Relaxed point defects in Ta6Ni16Ge3As4 (I4/mmm)

Each is one defect in a periodic cell, named by the atoms that it adds and removes. Nearby atoms may have rearranged, and its site needn't be the most stable one. Unless it was free, the lattice is the bulk crystal's, which may come from another functional.

One interstitial C atom (As8CGe6Ni32Ta12), relaxed in r2SCAN with the lattice free:
59
Lattice="0 -7.9985 0 -7.9985 0 0 0 0 -11.3745" pbc="T T T"
Ni -4 -5.851 -10.065
Ni -5.866 -3.985 -10.065
Ni -2.134 -3.985 -10.065
Ni -4 -2.119 -10.065
Ni -5.291 -7.984 -9.454
Ni -2.708 -7.984 -9.454
Ni -0.001 -5.277 -9.454
Ni -0.001 -2.693 -9.454
Ta -0.001 -7.984 -9.176
As -6.018 -6.003 -8.565
As -1.982 -6.003 -8.565
As -6.018 -1.967 -8.565
As -1.982 -1.967 -8.565
Ta -4 -3.985 -8.004
Ni -4 -6.621 -7.593
Ni -6.636 -3.985 -7.593
Ni -1.364 -3.985 -7.593
Ni -4 -1.349 -7.593
Ni -6.122 -7.984 -7.017
Ni -1.877 -7.984 -7.017
Ni -0.001 -6.108 -7.017
Ni -0.001 -1.863 -7.017
Ge -4 -7.984 -5.705
Ge -0.001 -7.984 -5.705
Ta -5.592 -5.577 -5.705
Ta -2.408 -5.577 -5.705
Ge -0.001 -3.985 -5.705
Ta -5.592 -2.393 -5.705
Ta -2.408 -2.393 -5.705
Ni -6.122 -7.984 -4.393
Ni -1.877 -7.984 -4.393
Ni -0.001 -6.108 -4.393
Ni -0.001 -1.863 -4.393
Ni -4 -6.621 -3.818
Ni -6.636 -3.985 -3.818
Ni -1.364 -3.985 -3.818
Ni -4 -1.349 -3.818
Ta -4 -3.985 -3.406
As -6.018 -6.003 -2.845
As -1.982 -6.003 -2.845
As -6.018 -1.967 -2.845
As -1.982 -1.967 -2.845
Ta -0.001 -7.984 -2.234
Ni -5.291 -7.984 -1.956
Ni -2.708 -7.984 -1.956
Ni -0.001 -5.277 -1.956
Ni -0.001 -2.693 -1.956
Ni -4 -5.851 -1.346
Ni -5.866 -3.985 -1.346
Ni -2.134 -3.985 -1.346
Ni -4 -2.119 -1.346
Ge -4 -7.984 -0.018
C -0.001 -7.984 -0.018
Ta -6.426 -6.412 -0.018
Ta -1.573 -6.412 -0.018
Ge -4 -3.985 -0.018
Ge -0.001 -3.985 -0.018
Ta -6.426 -1.559 -0.018
Ta -1.573 -1.559 -0.018
